Relaxed structures from a DFT study of C at the coincidence interface of Rh(111) with bcc Ta(110)

They can include metastable forms and reference structures, such as a clean host or a free molecule. Learned potentials proposed many of the starting structures, and made any amorphous part.

A periodic cell (CRh84Ta40), relaxed in r2SCAN with the first 22 atoms held:
125
Lattice="-4.0309 6.9817 0 -6.7181 -6.9817 0 -1.6862 0.5122 24.852" pbc="T T T"
Ta -6.962 -2.056 20.617
Ta -7.423 0.761 20.642
Ta -2.049 0.761 20.642
Ta -5.618 4.926 20.617
Ta -9.33 -3.496 20.652
Ta -9.821 -0.754 20.651
Ta -4.446 -0.754 20.651
Ta -10.343 2.073 20.652
Ta -4.969 2.073 20.652
Ta -7.986 3.486 20.652
Rh -5.959 -2.443 22.842
Rh -4.616 4.539 22.842
Rh -7.479 -4.71 22.873
Rh -8.701 -2.368 22.888
Rh -7.414 -0.171 22.936
Rh -8.74 2.199 22.877
Rh -3.366 2.199 22.877
Rh -6.136 2.272 22.873
Rh -7.358 4.614 22.888
Rh -6.07 6.811 22.936
Rh -10.134 -0.016 22.974
Rh -4.759 -0.016 22.974
Rh -7.064 -6.059 0.29
Rh -8.378 -3.731 0.29
Rh -5.701 -3.704 0.266
Rh -9.741 -1.401 0.293
Rh -7.084 -1.37 0.308
Rh -4.366 -1.401 0.293
Rh -1.71 -1.37 0.308
Rh -5.721 0.923 0.29
Rh -8.422 0.971 0.313
Rh -3.047 0.972 0.312
Rh -7.034 3.25 0.29
Rh -4.358 3.278 0.265
Rh -7.051 -4.496 2.471
Rh -8.402 -2.171 2.477
Rh -5.716 -2.169 2.477
Rh -3.028 -2.172 2.478
Rh -9.751 0.156 2.477
Rh -7.063 0.164 2.48
Rh -4.376 0.156 2.477
Rh -1.69 0.162 2.478
Rh -8.398 2.496 2.476
Rh -5.707 2.486 2.472
Rh -3.025 2.496 2.473
Rh -4.374 4.812 2.477
Rh -5.712 -5.277 4.659
Rh -7.057 -2.954 4.663
Rh -4.369 -2.953 4.668
Rh -8.398 -0.625 4.665
Rh -5.712 -0.625 4.665
Rh -3.024 -0.624 4.668
Rh -7.055 1.706 4.664
Rh -4.368 1.706 4.662
Rh -1.681 1.706 4.661
Rh -5.714 4.03 4.667
Rh -3.025 4.029 4.662
Rh -4.369 6.357 4.663
Rh -7.057 -6.06 6.846
Rh -9.741 -1.402 6.849
Rh -5.709 0.925 6.848
Rh -4.371 3.242 6.849
Rh -8.407 -3.731 6.853
Rh -5.715 -3.743 6.852
Rh -7.047 -1.411 6.851
Rh -4.364 -1.406 6.856
Rh -8.396 0.924 6.852
Rh -3.021 0.922 6.85
Rh -7.063 3.251 6.859
Rh -5.713 5.571 6.857
Rh -7.082 -4.501 9.027
Rh -8.401 -2.169 9.037
Rh -5.693 -2.223 9.028
Rh -9.749 0.147 9.029
Rh -7.025 0.121 9.014
Rh -4.367 0.148 9.039
Rh -1.661 0.12 9.026
Rh -5.731 2.487 9.029
Rh -4.348 4.766 9.012
Rh -3.032 -2.177 9.069
Rh -8.415 2.465 9.062
Rh -3.04 2.459 9.059
Rh -5.667 -0.713 11.205
Rh -8.384 -0.555 11.238
Rh -7.071 1.617 11.241
Rh -4.318 6.273 11.236
Rh -7.072 -2.947 11.254
Rh -3.004 -0.551 11.279
Rh -9.853 1.673 11.288
Rh -4.449 1.698 11.308
Rh -1.71 1.65 11.295
Rh -2.935 3.98 11.35
Rh -5.672 4.068 11.263
Rh -4.279 -3.029 11.389
Ta -6.128 2.712 13.448
Ta -5.771 -2.548 13.506
Ta -3.003 -1.526 13.548
Ta -5.987 0.091 13.549
Ta -11.345 0.151 13.53
Ta -8.79 1.561 13.518
Ta -7.925 -4.11 13.554
Ta -8.448 -1.335 13.566
Ta -3.431 1.355 13.563
Ta -4.061 4.337 13.567
C -7.987 3.538 13.679
Ta -6.369 -4.813 15.936
Ta -4.482 -0.667 15.935
Ta -9.866 -0.61 15.927
Ta -2.033 0.729 15.933
Ta -7.409 0.759 15.942
Ta -7.971 3.54 15.892
Ta -5.527 4.914 15.945
Ta -9.332 -3.434 15.952
Ta -6.951 -2.025 15.989
Ta -4.952 2.109 15.977
Ta -7.819 -4.156 18.29
Ta -5.434 -2.761 18.282
Ta -8.39 -1.353 18.29
Ta -3.003 -1.388 18.274
Ta -11.318 0.029 18.286
Ta -5.942 0.024 18.303
Ta -8.902 1.45 18.279
Ta -3.515 1.416 18.291
Ta -6.47 2.806 18.295
Ta -4.087 4.208 18.274

A periodic cell (CRh84Ta40), relaxed in r2SCAN with the first 22 atoms held:
125
Lattice="-4.0309 6.9817 0 -6.7181 -6.9817 0 -1.6862 0.5122 24.852" pbc="T T T"
Ta -6.962 -2.056 20.617
Ta -7.423 0.761 20.642
Ta -2.049 0.761 20.642
Ta -5.618 4.926 20.617
Ta -9.33 -3.496 20.652
Ta -9.821 -0.754 20.651
Ta -4.446 -0.754 20.651
Ta -10.343 2.073 20.652
Ta -4.969 2.073 20.652
Ta -7.986 3.486 20.652
Rh -5.959 -2.443 22.842
Rh -4.616 4.539 22.842
Rh -7.479 -4.71 22.873
Rh -8.701 -2.368 22.888
Rh -7.414 -0.171 22.936
Rh -8.74 2.199 22.877
Rh -3.366 2.199 22.877
Rh -6.136 2.272 22.873
Rh -7.358 4.614 22.888
Rh -6.07 6.811 22.936
Rh -10.134 -0.016 22.974
Rh -4.759 -0.016 22.974
Rh -7.075 -6.042 0.29
Rh -8.389 -3.714 0.292
Rh -5.712 -3.688 0.265
Rh -9.75 -1.384 0.295
Rh -7.095 -1.353 0.305
Rh -4.376 -1.385 0.293
Rh -1.72 -1.353 0.306
Rh -5.731 0.94 0.289
Rh -8.433 0.989 0.308
Rh -3.058 0.988 0.31
Rh -7.045 3.268 0.29
Rh -4.368 3.293 0.266
Rh -7.07 -4.467 2.471
Rh -8.42 -2.143 2.477
Rh -5.735 -2.142 2.475
Rh -3.047 -2.143 2.476
Rh -9.768 0.186 2.476
Rh -7.082 0.191 2.477
Rh -4.394 0.185 2.474
Rh -1.708 0.192 2.475
Rh -8.417 2.524 2.474
Rh -5.727 2.513 2.471
Rh -3.043 2.525 2.475
Rh -4.391 4.841 2.476
Rh -5.738 -5.238 4.661
Rh -7.083 -2.915 4.663
Rh -4.394 -2.914 4.667
Rh -8.425 -0.584 4.663
Rh -5.737 -0.584 4.66
Rh -3.048 -0.585 4.66
Rh -7.081 1.744 4.663
Rh -4.392 1.745 4.658
Rh -1.705 1.744 4.662
Rh -5.74 4.068 4.661
Rh -3.052 4.069 4.667
Rh -4.395 6.397 4.662
Rh -7.08 -1.359 6.844
Rh -4.396 -1.355 6.846
Rh -5.744 0.973 6.846
Rh -3.057 0.971 6.848
Rh -4.399 3.29 6.846
Rh -5.739 5.622 6.841
Rh -7.088 -6.006 6.855
Rh -8.434 -3.684 6.854
Rh -5.746 -3.696 6.855
Rh -9.768 -1.347 6.853
Rh -8.431 0.973 6.853
Rh -7.097 3.295 6.855
Rh -7.114 -4.444 9.044
Rh -5.725 -2.155 9.01
Rh -8.436 -2.11 9.022
Rh -3.053 -2.109 9.026
Rh -7.075 0.189 9.019
Rh -4.419 0.213 9.036
Rh -1.704 0.176 9.018
Rh -5.764 2.547 9.024
Rh -4.394 4.829 9.006
Rh -9.801 0.219 9.055
Rh -8.448 2.524 9.076
Rh -3.083 2.522 9.054
Rh -5.737 -0.643 11.204
Rh -8.446 -0.498 11.214
Rh -1.788 1.705 11.242
Rh -4.4 6.325 11.241
Rh -4.329 -2.905 11.296
Rh -7.102 -2.844 11.265
Rh -3.071 -0.495 11.26
Rh -7.124 1.71 11.265
Rh -5.752 4.114 11.295
Rh -2.982 4.055 11.295
Rh -9.882 1.787 11.393
Rh -4.506 1.783 11.369
Ta -8.136 -4.025 13.461
Ta -5.484 -2.895 13.513
Ta -2.963 -1.488 13.534
Ta -11.294 0.21 13.533
Ta -8.494 1.235 13.53
Ta -6.333 2.795 13.543
Ta -4.119 4.296 13.537
Ta -8.327 -1.407 13.558
Ta -5.851 0.005 13.559
Ta -3.492 1.31 13.587
C -6.288 -4.874 13.701
Ta -6.32 -4.884 15.91
Ta -6.889 -2.11 15.941
Ta -9.824 -0.679 15.935
Ta -4.436 -0.734 15.925
Ta -7.921 3.472 15.924
Ta -5.543 4.902 15.924
Ta -9.349 -3.454 15.964
Ta -7.347 0.672 16.002
Ta -2.051 0.717 15.95
Ta -4.966 2.087 15.965
Ta -7.816 -4.184 18.296
Ta -5.418 -2.809 18.262
Ta -8.373 -1.392 18.289
Ta -2.995 -1.396 18.272
Ta -11.311 0.02 18.287
Ta -5.923 -0.016 18.307
Ta -8.887 1.402 18.302
Ta -3.519 1.414 18.294
Ta -6.465 2.777 18.292
Ta -4.088 4.207 18.27

A periodic cell (CRh84Ta40), relaxed in r2SCAN with the first 22 atoms held:
125
Lattice="-4.0309 6.9817 0 -6.7181 -6.9817 0 -1.6862 0.5122 24.852" pbc="T T T"
Ta -6.962 -2.056 20.617
Ta -7.423 0.761 20.642
Ta -2.049 0.761 20.642
Ta -5.618 4.926 20.617
Ta -9.33 -3.496 20.652
Ta -9.821 -0.754 20.651
Ta -4.446 -0.754 20.651
Ta -10.343 2.073 20.652
Ta -4.969 2.073 20.652
Ta -7.986 3.486 20.652
Rh -5.959 -2.443 22.842
Rh -4.616 4.539 22.842
Rh -7.479 -4.71 22.873
Rh -8.701 -2.368 22.888
Rh -7.414 -0.171 22.936
Rh -8.74 2.199 22.877
Rh -3.366 2.199 22.877
Rh -6.136 2.272 22.873
Rh -7.358 4.614 22.888
Rh -6.07 6.811 22.936
Rh -10.134 -0.016 22.974
Rh -4.759 -0.016 22.974
Rh -7.058 -6.059 0.284
Rh -8.371 -3.73 0.286
Rh -5.694 -3.703 0.258
Rh -9.735 -1.402 0.289
Rh -7.079 -1.369 0.306
Rh -4.36 -1.401 0.292
Rh -1.704 -1.368 0.306
Rh -5.713 0.923 0.286
Rh -8.416 0.972 0.305
Rh -3.04 0.973 0.31
Rh -7.027 3.251 0.285
Rh -4.352 3.278 0.262
Rh -7.041 -4.494 2.461
Rh -8.394 -2.172 2.473
Rh -5.707 -2.169 2.471
Rh -3.016 -2.171 2.471
Rh -9.739 0.156 2.469
Rh -7.055 0.16 2.47
Rh -4.365 0.157 2.472
Rh -1.678 0.164 2.474
Rh -8.389 2.497 2.461
Rh -5.697 2.486 2.464
Rh -3.014 2.498 2.472
Rh -4.362 4.812 2.473
Rh -5.697 -5.274 4.64
Rh -4.357 -2.954 4.649
Rh -7.044 1.703 4.643
Rh -7.043 -2.95 4.657
Rh -8.387 -0.624 4.665
Rh -5.701 -0.624 4.658
Rh -3.009 -0.624 4.658
Rh -4.356 1.708 4.652
Rh -1.664 1.71 4.654
Rh -5.7 4.028 4.659
Rh -3.012 4.03 4.665
Rh -4.354 6.358 4.656
Rh -7.026 -6.053 6.83
Rh -5.7 -3.744 6.837
Rh -7.039 -1.412 6.848
Rh -4.348 -1.413 6.828
Rh -8.383 0.925 6.84
Rh -5.703 0.929 6.827
Rh -2.996 0.929 6.83
Rh -7.046 3.245 6.835
Rh -5.681 5.571 6.839
Rh -8.388 -3.728 6.857
Rh -9.722 -1.404 6.857
Rh -4.352 3.243 6.851
Rh -7.053 -4.495 9.029
Rh -5.673 -2.218 9.004
Rh -3.005 -2.197 8.999
Rh -7.015 0.131 9.009
Rh -4.35 0.148 8.951
Rh -1.62 0.14 8.99
Rh -9.723 0.152 9.039
Rh -5.719 2.478 9.032
Rh -4.33 4.767 9.027
Rh -8.38 -2.17 9.062
Rh -8.393 2.458 9.055
Rh -3.014 2.464 9.054
Rh -2.918 -0.657 11.08
Rh -5.697 -0.727 11.162
Rh -4.396 1.721 11.211
Rh -4.284 6.273 11.246
Rh -7.038 -2.949 11.308
Rh -8.356 -0.557 11.264
Rh -1.666 1.65 11.307
Rh -9.812 1.703 11.321
Rh -7.072 1.653 11.326
Rh -4.253 -3.022 11.363
Rh -5.681 4.049 11.356
Rh -2.928 3.958 11.402
C -4.279 0.034 12.3
Ta -7.789 -4.106 13.565
Ta -5.451 -2.701 13.56
Ta -8.385 -1.402 13.579
Ta -3.021 -1.339 13.592
Ta -11.358 0.137 13.552
Ta -6.018 0.139 13.617
Ta -8.855 1.416 13.585
Ta -3.46 1.55 13.634
Ta -6.529 2.898 13.564
Ta -4.144 4.321 13.588
Ta -9.327 -3.433 15.944
Ta -6.903 -2.05 15.939
Ta -9.87 -0.647 15.93
Ta -2.056 0.751 15.95
Ta -7.996 3.55 15.943
Ta -5.574 4.935 15.95
Ta -6.342 -4.842 15.955
Ta -4.498 -0.64 15.978
Ta -7.449 0.75 15.963
Ta -5.018 2.154 15.953
Ta -7.825 -4.172 18.288
Ta -5.439 -2.768 18.272
Ta -8.387 -1.375 18.279
Ta -3.013 -1.365 18.29
Ta -11.328 0.023 18.294
Ta -5.954 0.025 18.303
Ta -8.909 1.424 18.288
Ta -3.533 1.434 18.29
Ta -6.484 2.815 18.29
Ta -4.096 4.219 18.269

A periodic cell (CRh84Ta40), relaxed in r2SCAN with the first 22 atoms held:
125
Lattice="-4.0309 6.9817 0 -6.7181 -6.9817 0 -1.6862 0.5122 24.852" pbc="T T T"
Ta -6.962 -2.056 20.617
Ta -7.423 0.761 20.642
Ta -2.049 0.761 20.642
Ta -5.618 4.926 20.617
Ta -9.33 -3.496 20.652
Ta -9.821 -0.754 20.651
Ta -4.446 -0.754 20.651
Ta -10.343 2.073 20.652
Ta -4.969 2.073 20.652
Ta -7.986 3.486 20.652
Rh -5.959 -2.443 22.842
Rh -4.616 4.539 22.842
Rh -7.479 -4.71 22.873
Rh -8.701 -2.368 22.888
Rh -7.414 -0.171 22.936
Rh -8.74 2.199 22.877
Rh -3.366 2.199 22.877
Rh -6.136 2.272 22.873
Rh -7.358 4.614 22.888
Rh -6.07 6.811 22.936
Rh -10.134 -0.016 22.974
Rh -4.759 -0.016 22.974
Rh -7.055 -6.052 0.287
Rh -8.368 -3.723 0.285
Rh -5.692 -3.698 0.26
Rh -9.732 -1.394 0.292
Rh -7.076 -1.363 0.305
Rh -4.358 -1.396 0.29
Rh -1.701 -1.363 0.307
Rh -5.711 0.929 0.283
Rh -8.413 0.979 0.306
Rh -3.038 0.978 0.308
Rh -7.024 3.259 0.286
Rh -4.349 3.285 0.26
Rh -7.037 -4.482 2.467
Rh -8.388 -2.16 2.472
Rh -5.704 -2.158 2.471
Rh -3.014 -2.16 2.475
Rh -9.735 0.17 2.472
Rh -7.049 0.175 2.467
Rh -4.361 0.168 2.468
Rh -1.675 0.176 2.475
Rh -8.385 2.509 2.468
Rh -5.693 2.498 2.461
Rh -3.01 2.509 2.467
Rh -4.358 4.824 2.474
Rh -5.695 -0.611 4.65
Rh -7.034 1.724 4.645
Rh -4.348 1.72 4.645
Rh -5.693 -5.256 4.652
Rh -7.038 -2.936 4.663
Rh -4.351 -2.936 4.66
Rh -8.378 -0.607 4.656
Rh -3.007 -0.607 4.66
Rh -1.662 1.725 4.657
Rh -5.694 4.045 4.657
Rh -3.005 4.045 4.66
Rh -4.349 6.376 4.656
Rh -7.024 -6.03 6.835
Rh -9.709 -1.38 6.843
Rh -7.027 -1.388 6.848
Rh -4.345 -1.383 6.846
Rh -5.686 0.935 6.82
Rh -2.999 0.944 6.845
Rh -8.355 0.953 6.824
Rh -7.035 3.27 6.847
Rh -4.345 3.252 6.834
Rh -5.682 5.592 6.833
Rh -8.381 -3.709 6.855
Rh -5.689 -3.72 6.852
Rh -7.051 -4.468 9.04
Rh -5.667 -2.19 9.021
Rh -3.002 -2.155 9.018
Rh -6.991 0.147 9.018
Rh -9.696 0.196 8.989
Rh -4.337 0.174 9.037
Rh -1.627 0.161 8.978
Rh -5.706 2.495 9.005
Rh -4.316 4.787 8.972
Rh -8.37 -2.144 9.052
Rh -8.383 2.488 9.063
Rh -3.012 2.485 9.06
Rh -10.948 -0.638 11.112
Rh -5.619 -0.69 11.24
Rh -8.347 -0.528 11.242
Rh -2.99 -0.546 11.237
Rh -5.69 3.988 11.224
Rh -7.028 -2.897 11.313
Rh -9.814 1.718 11.328
Rh -7.054 1.674 11.312
Rh -4.43 1.718 11.309
Rh -1.688 1.683 11.293
Rh -9.616 -3.001 11.364
Rh -4.288 -2.989 11.365
C -5.51 5.572 12.37
Ta -7.865 -4.118 13.55
Ta -5.509 -2.74 13.566
Ta -8.39 -1.408 13.56
Ta -6.005 0.103 13.552
Ta -11.333 0.16 13.565
Ta -8.818 1.413 13.573
Ta -3.502 1.424 13.586
Ta -6.514 2.869 13.582
Ta -4.132 4.266 13.589
Ta -3.116 -1.378 13.71
Ta -6.361 -4.869 15.934
Ta -9.341 -3.458 15.942
Ta -6.925 -2.077 15.933
Ta -9.874 -0.668 15.921
Ta -7.441 0.72 15.939
Ta -2.069 0.724 15.94
Ta -8.012 3.52 15.945
Ta -4.534 -0.652 15.978
Ta -5.024 2.13 15.954
Ta -5.579 4.902 15.994
Ta -7.834 -4.184 18.282
Ta -5.448 -2.783 18.27
Ta -8.394 -1.385 18.274
Ta -3.021 -1.379 18.298
Ta -11.33 0.016 18.293
Ta -5.962 0.011 18.301
Ta -8.913 1.415 18.279
Ta -3.541 1.421 18.29
Ta -6.489 2.799 18.295
Ta -4.098 4.207 18.275

A periodic cell (CRh84Ta40), relaxed in r2SCAN with the first 22 atoms held:
125
Lattice="-4.0309 6.9817 0 -6.7181 -6.9817 0 -1.6862 0.5122 24.852" pbc="T T T"
Ta -6.962 -2.056 20.617
Ta -7.423 0.761 20.642
Ta -2.049 0.761 20.642
Ta -5.618 4.926 20.617
Ta -9.33 -3.496 20.652
Ta -9.821 -0.754 20.651
Ta -4.446 -0.754 20.651
Ta -10.343 2.073 20.652
Ta -4.969 2.073 20.652
Ta -7.986 3.486 20.652
Rh -5.959 -2.443 22.842
Rh -4.616 4.539 22.842
Rh -7.479 -4.71 22.873
Rh -8.701 -2.368 22.888
Rh -7.414 -0.171 22.936
Rh -8.74 2.199 22.877
Rh -3.366 2.199 22.877
Rh -6.136 2.272 22.873
Rh -7.358 4.614 22.888
Rh -6.07 6.811 22.936
Rh -10.134 -0.016 22.974
Rh -4.759 -0.016 22.974
Rh -7.093 -6.047 0.285
Rh -8.405 -3.718 0.284
Rh -5.729 -3.693 0.263
Rh -9.766 -1.389 0.292
Rh -7.11 -1.358 0.304
Rh -4.391 -1.389 0.291
Rh -1.736 -1.358 0.302
Rh -5.749 0.935 0.288
Rh -8.451 0.984 0.307
Rh -3.077 0.984 0.305
Rh -7.061 3.263 0.288
Rh -4.385 3.289 0.261
Rh -7.098 -4.475 2.46
Rh -8.449 -2.15 2.471
Rh -3.074 -2.15 2.474
Rh -5.762 -2.148 2.473
Rh -9.797 0.179 2.471
Rh -7.109 0.185 2.473
Rh -4.421 0.178 2.473
Rh -1.737 0.182 2.469
Rh -8.445 2.519 2.471
Rh -5.754 2.508 2.468
Rh -3.071 2.519 2.465
Rh -4.42 4.833 2.47
Rh -5.78 -5.246 4.647
Rh -1.748 1.733 4.642
Rh -7.123 -2.925 4.651
Rh -4.433 -2.922 4.666
Rh -8.464 -0.594 4.654
Rh -5.775 -0.594 4.658
Rh -3.089 -0.593 4.662
Rh -7.118 1.737 4.657
Rh -4.431 1.738 4.651
Rh -5.777 4.059 4.661
Rh -3.088 4.059 4.658
Rh -4.436 6.388 4.655
Rh -7.151 -6.019 6.829
Rh -8.487 -3.7 6.838
Rh -5.794 -3.7 6.842
Rh -9.823 -1.366 6.841
Rh -7.129 -1.376 6.828
Rh -8.49 0.967 6.829
Rh -5.789 0.968 6.835
Rh -3.108 0.96 6.847
Rh -4.445 3.282 6.843
Rh -5.786 5.61 6.848
Rh -4.441 -1.365 6.853
Rh -7.14 3.292 6.85
Rh -7.171 -4.46 9.023
Rh -5.78 -2.158 9.024
Rh -8.474 -2.146 8.995
Rh -3.103 -2.122 9.04
Rh -9.882 0.222 9.006
Rh -7.15 0.184 8.954
Rh -4.491 0.207 9.038
Rh -1.778 0.174 9.026
Rh -8.516 2.517 9.041
Rh -5.815 2.527 9.026
Rh -4.434 4.807 9.022
Rh -3.132 2.503 9.065
Rh -8.611 -0.601 11.09
Rh -5.83 -0.641 11.201
Rh -7.205 1.76 11.196
Rh -4.508 6.32 11.225
Rh -7.149 -2.897 11.296
Rh -4.399 -2.929 11.294
Rh -3.175 -0.502 11.274
Rh -1.817 1.679 11.306
Rh -3.043 4.033 11.315
Rh -5.812 4.09 11.324
Rh -9.953 1.779 11.389
Rh -4.545 1.77 11.401
C -7.336 0.16 12.339
Ta -7.744 -4.164 13.544
Ta -8.285 -1.449 13.549
Ta -5.381 -2.774 13.569
Ta -2.886 -1.452 13.555
Ta -11.248 0.095 13.562
Ta -8.771 1.387 13.603
Ta -3.365 1.4 13.59
Ta -6.377 2.768 13.572
Ta -4.082 4.243 13.555
Ta -5.748 0.027 13.738
Ta -9.262 -3.461 15.919
Ta -6.839 -2.081 15.932
Ta -9.782 -0.682 15.913
Ta -1.977 0.722 15.943
Ta -7.904 3.498 15.934
Ta -5.488 4.905 15.933
Ta -6.281 -4.87 15.952
Ta -4.369 -0.708 15.985
Ta -7.356 0.723 16.002
Ta -4.923 2.111 15.963
Ta -7.788 -4.177 18.281
Ta -5.399 -2.786 18.27
Ta -8.352 -1.384 18.277
Ta -2.966 -1.383 18.286
Ta -11.284 0.016 18.288
Ta -5.911 0.006 18.316
Ta -8.872 1.413 18.294
Ta -3.492 1.419 18.291
Ta -6.443 2.8 18.295
Ta -4.056 4.204 18.259

A periodic cell (CRh84Ta40), relaxed in r2SCAN with the first 22 atoms held:
125
Lattice="-4.0309 6.9817 0 -6.7181 -6.9817 0 -1.6862 0.5122 24.852" pbc="T T T"
Ta -6.962 -2.056 20.617
Ta -7.423 0.761 20.642
Ta -2.049 0.761 20.642
Ta -5.618 4.926 20.617
Ta -9.33 -3.496 20.652
Ta -9.821 -0.754 20.651
Ta -4.446 -0.754 20.651
Ta -10.343 2.073 20.652
Ta -4.969 2.073 20.652
Ta -7.986 3.486 20.652
Rh -5.959 -2.443 22.842
Rh -4.616 4.539 22.842
Rh -7.479 -4.71 22.873
Rh -8.701 -2.368 22.888
Rh -7.414 -0.171 22.936
Rh -8.74 2.199 22.877
Rh -3.366 2.199 22.877
Rh -6.136 2.272 22.873
Rh -7.358 4.614 22.888
Rh -6.07 6.811 22.936
Rh -10.134 -0.016 22.974
Rh -4.759 -0.016 22.974
Rh -7.076 -6.036 0.283
Rh -8.389 -3.708 0.282
Rh -5.712 -3.681 0.26
Rh -9.751 -1.379 0.291
Rh -4.375 -1.378 0.294
Rh -7.095 -1.348 0.304
Rh -1.72 -1.347 0.305
Rh -5.731 0.945 0.287
Rh -8.433 0.996 0.302
Rh -3.059 0.995 0.305
Rh -7.043 3.274 0.288
Rh -4.368 3.3 0.262
Rh -7.07 -4.455 2.459
Rh -8.421 -2.134 2.472
Rh -5.735 -2.131 2.473
Rh -3.045 -2.133 2.475
Rh -9.77 0.196 2.464
Rh -7.083 0.201 2.467
Rh -4.393 0.198 2.472
Rh -1.707 0.203 2.471
Rh -8.418 2.536 2.465
Rh -5.725 2.526 2.466
Rh -3.042 2.536 2.467
Rh -4.39 4.85 2.473
Rh -5.743 -5.221 4.635
Rh -8.428 -0.57 4.647
Rh -7.08 1.762 4.647
Rh -7.085 -2.899 4.658
Rh -4.393 -2.899 4.661
Rh -5.739 -0.567 4.653
Rh -3.049 -0.568 4.655
Rh -4.393 1.763 4.652
Rh -1.705 1.762 4.651
Rh -5.738 4.083 4.664
Rh -3.052 4.082 4.666
Rh -4.395 6.412 4.655
Rh -7.086 -5.985 6.834
Rh -5.751 -3.676 6.84
Rh -9.774 -1.336 6.845
Rh -7.091 -1.339 6.83
Rh -4.394 -1.335 6.831
Rh -8.451 0.998 6.804
Rh -5.75 1 6.829
Rh -3.049 0.993 6.842
Rh -5.734 5.643 6.843
Rh -8.439 -3.666 6.852
Rh -7.096 3.316 6.854
Rh -4.403 3.306 6.854
Rh -7.117 -4.419 9.039
Rh -8.431 -2.084 9.033
Rh -5.75 -2.13 8.973
Rh -3.051 -2.094 9.01
Rh -9.797 0.24 9.03
Rh -7.117 0.236 8.952
Rh -1.705 0.208 9.024
Rh -4.413 0.255 8.975
Rh -5.775 2.562 9.049
Rh -4.387 4.847 9.023
Rh -8.459 2.544 9.05
Rh -3.073 2.545 9.068
Rh -5.797 -0.533 11.051
Rh -3.036 -0.471 11.243
Rh -4.38 6.371 11.197
Rh -9.707 -2.892 11.297
Rh -4.35 -2.917 11.25
Rh -7.11 -2.847 11.328
Rh -8.435 -0.469 11.254
Rh -7.142 1.723 11.321
Rh -1.758 1.733 11.293
Rh -5.741 4.138 11.346
Rh -9.863 1.825 11.395
Rh -4.487 1.838 11.386
C -4.548 -1.229 12.373
Ta -8.352 -1.49 13.548
Ta -7.833 -4.22 13.557
Ta -5.451 -2.874 13.593
Ta -11.312 0.038 13.553
Ta -5.954 -0.005 13.588
Ta -8.816 1.319 13.6
Ta -3.455 1.313 13.59
Ta -6.414 2.734 13.564
Ta -4.078 4.177 13.558
Ta -2.911 -1.516 13.688
Ta -6.328 -4.91 15.948
Ta -9.308 -3.513 15.929
Ta -6.885 -2.123 15.935
Ta -9.829 -0.721 15.919
Ta -2.024 0.668 15.945
Ta -7.955 3.462 15.936
Ta -4.454 -0.726 15.997
Ta -7.407 0.676 15.958
Ta -4.97 2.056 15.962
Ta -5.505 4.84 15.975
Ta -7.811 -4.203 18.281
Ta -5.425 -2.803 18.271
Ta -8.372 -1.403 18.274
Ta -2.993 -1.409 18.294
Ta -11.307 -0.008 18.294
Ta -5.938 -0.014 18.309
Ta -8.894 1.397 18.284
Ta -3.516 1.392 18.293
Ta -6.465 2.776 18.293
Ta -4.073 4.182 18.273
